Relaxed structures: P-6m2 WC(10-10) on Im-3m Cr(110)

3 cells of WC(10-10) on 2 of Cr(110), with [1-210] along [001]; the film is strained by +1.6% and −1.8% in the plane and +0.1% along its normal. The learned potential PET-MAD placed the film on the substrate, for up to three pairs of terminations. DFT then relaxed up to 6 Å on each side of the interface, with the rest of the substrate held and the rest of the film rigid, and the same atoms of each slab alone.

The interface (15 C, 24 Cr and 15 W atoms), relaxed in r2SCAN+rVV10:
54
Lattice="2.9508 0 0 0 8.346 0 0 0 36" pbc="T T F"
Cr 1.475 0 6.531
Cr 0 2.087 6.531
Cr 1.475 4.173 6.531
Cr 0 6.26 6.531
Cr 0 0 8.617
Cr 1.475 2.087 8.617
Cr 0 4.173 8.617
Cr 1.475 6.26 8.617
Cr 1.475 0 10.704
Cr 0 2.087 10.704
Cr 1.475 4.173 10.704
Cr 0 6.26 10.704
Cr 0 0 12.781
Cr 1.475 2.095 12.793
Cr 0 4.173 12.801
Cr 1.475 6.25 12.793
Cr 1.475 8.345 14.843
Cr 2.95 2.087 14.87
Cr 1.475 4.172 14.919
Cr 2.95 6.257 14.87
Cr 1.476 1.958 16.944
Cr 1.475 6.385 16.944
Cr 0 8.345 16.91
Cr 0 4.172 17.043
C 2.95 1.421 18.515
C 2.95 6.921 18.514
C 2.95 4.171 18.935
W 1.475 8.344 19.353
W 1.475 2.793 19.497
W 1.475 5.549 19.497
C 1.475 1.372 21.105
C 1.475 6.969 21.105
C 1.475 4.171 21.206
W 0 8.344 21.942
W 2.95 2.771 21.98
W 2.95 5.571 21.98
C 0.001 1.388 23.646
C 0.001 4.17 23.646
C 0.001 6.952 23.646
W 1.473 2.781 24.482
W 1.473 5.563 24.482
W 1.473 8.345 24.482
C 1.472 1.389 26.163
C 1.472 4.171 26.163
C 1.472 6.953 26.163
W 2.947 0 27.014
W 2.947 2.782 27.014
W 2.947 5.564 27.014
C 2.94 1.389 28.724
C 2.94 4.171 28.724
C 2.94 6.953 28.724
W 1.465 2.781 29.447
W 1.465 5.563 29.447
W 1.465 8.345 29.447

The strained slab of P-6m2 WC(10-10) alone (15 C and 15 W atoms), relaxed in r2SCAN+rVV10:
30
Lattice="2.9508 0 0 0 8.346 0 0 0 24" pbc="T T F"
C 2.95 1.389 6.678
C 2.95 4.171 6.678
C 2.95 6.953 6.678
W 1.475 2.78 7.29
W 1.475 5.562 7.29
W 1.475 8.344 7.29
C 1.475 1.389 8.998
C 1.475 4.171 8.998
C 1.475 6.953 8.998
W 2.95 2.78 9.822
W 2.95 5.562 9.822
W 2.95 8.344 9.822
C 0.001 1.388 11.501
C 0.001 4.17 11.501
C 0.001 6.952 11.501
W 1.473 2.781 12.337
W 1.473 5.563 12.337
W 1.473 8.345 12.337
C 1.472 1.389 14.019
C 1.472 4.171 14.019
C 1.472 6.953 14.019
W 2.946 0 14.869
W 2.946 2.782 14.869
W 2.946 5.564 14.869
C 2.94 1.389 16.579
C 2.94 4.171 16.579
C 2.94 6.953 16.579
W 1.465 2.781 17.303
W 1.465 5.563 17.303
W 1.465 8.345 17.303
